Relaxed structures: In0.3125Ga0.6875Sb/AlAs0.125Sb0.875 on In0.125Al0.875Sb(001)

Each layer is strained to the substrate's lattice, and an alloy is one quasirandom cell.

Bulk AlAs0.125Sb0.875, strained in its (001) plane (AlAs0.125Sb0.875), relaxed in r2SCAN+rVV10:
{"group": "C2", "cell": {"a": 12.42, "b": 12.42, "c": 11.987, "beta": 90.0}, "sites": [["Al", "2a", 0, 0.2387, 0], ["Al", "2a", 0, 0.7506, 0], ["Al", "2b", 0, 0.2499, 0.5], ["Al", "2b", 0, 0.7518, 0.5], ["Al", "4c", 0.0004, 0.4988, 0.2473], ["Al", "4c", 0.006, 0.0061, 0.2422], ["Al", "4c", 0.2426, 0.2445, 0.2403], ["Al", "4c", 0.243, 0.0057, 0.0069], ["Al", "4c", 0.2491, 0.999, 0.5022], ["Al", "4c", 0.2497, 0.2505, 0.7504], ["As", "4c", 0.1224, 0.1251, 0.122], ["Sb", "4c", 0.1228, 0.1248, 0.6276], ["Sb", "4c", 0.1247, 0.8773, 0.3725], ["Sb", "4c", 0.1251, 0.3728, 0.3721], ["Sb", "4c", 0.1252, 0.8769, 0.8766], ["Sb", "4c", 0.1253, 0.3733, 0.8785], ["Sb", "4c", 0.1273, 0.6251, 0.6276], ["Sb", "4c", 0.1273, 0.6247, 0.1224]]}

A superlattice of the two layers (24 Al, 4 As, 15 Ga, 9 In and 44 Sb atoms), relaxed in r2SCAN:
96
Lattice="8.7823 0 0 0 8.7823 0 0 0 36.8028" pbc="T T T"
Ga 4.325 4.311 0.73
In 4.357 0.094 0.767
In 0.062 4.393 0.809
In 0.037 8.778 0.864
Sb 6.479 4.444 2.301
Sb 2.301 4.359 2.48
Sb 6.562 8.714 2.453
Sb 2.225 0.021 2.577
Ga 6.543 6.543 3.93
In 6.576 2.231 4.009
Ga 2.237 6.562 4.007
Ga 2.217 2.212 4.066
Sb 4.421 6.573 5.524
Sb 8.752 6.561 5.455
Sb 0.077 2.207 5.621
Sb 4.323 2.197 5.648
Ga 4.399 4.422 7.078
Ga 8.775 4.431 7.059
Ga 4.401 8.74 7.071
Ga 8.773 8.732 7.056
Sb 2.194 4.487 8.53
Sb 6.589 4.395 8.589
Sb 2.206 8.678 8.552
Sb 6.574 8.776 8.611
In 2.214 2.209 10.145
Ga 6.566 2.212 10.126
Ga 2.216 6.564 10.124
Ga 6.57 6.57 10.121
Sb 0.01 6.577 11.575
Sb 8.68 2.198 11.695
Sb 4.385 6.502 11.662
Sb 4.49 2.293 11.782
Ga 4.409 4.444 13.35
In 0.006 8.736 13.329
In 4.394 8.746 13.332
In 8.768 4.433 13.351
Sb 2.282 4.4 14.96
Sb 6.501 4.511 14.986
Sb 6.594 8.658 15.018
Sb 2.198 8.781 15.048
Ga 2.222 2.22 16.502
Ga 2.205 6.569 16.522
In 6.575 2.188 16.554
Ga 6.582 6.593 16.627
Sb 0.122 2.193 18.11
Sb 4.28 2.173 18.144
Sb 0.042 6.586 18.105
Sb 4.353 6.608 18.09
Al 0.036 4.375 19.615
Al 4.36 4.403 19.577
Al 0.145 0.014 19.664
Al 4.256 8.769 19.667
Sb 6.579 0.023 21.044
As 2.214 0.011 21.125
Sb 2.218 4.391 21.143
Sb 6.568 4.363 21.073
Al 6.583 6.596 22.534
Al 2.206 6.701 22.511
Al 2.296 2.095 22.571
Al 6.474 2.18 22.626
Sb 0.006 2.178 24.011
As 4.375 2.172 24.022
Sb 0.008 6.605 24.028
Sb 4.389 6.603 24.039
Al 4.38 4.279 25.44
Al 8.776 0.009 25.545
Al 4.395 0.107 25.461
Al 0.008 4.382 25.519
Sb 2.214 0.016 27.011
Sb 6.566 0.019 27.021
Sb 2.211 4.373 27.013
Sb 6.569 4.373 27.024
Al 2.191 2.192 28.544
Al 2.207 6.59 28.521
Al 6.573 6.607 28.546
Al 6.59 2.178 28.57
Sb 0.014 2.168 30.082
Sb 4.377 2.176 30.062
Sb 0.015 6.618 30.083
Sb 4.374 6.613 30.065
Al 4.388 4.392 31.529
Al 4.289 0.008 31.624
Al 0.001 4.377 31.562
Al 0.103 0.022 31.685
Sb 2.214 4.376 33.047
As 2.237 0.038 33.07
Sb 6.546 0.023 33.092
Sb 6.566 4.372 33.062
Al 2.222 6.693 34.41
Al 2.312 2.119 34.533
Al 6.447 2.21 34.641
Al 6.562 6.578 34.556
Sb 0.02 2.171 35.94
Sb 0.051 6.612 35.927
As 4.348 2.275 36.025
Sb 4.337 6.521 36.019
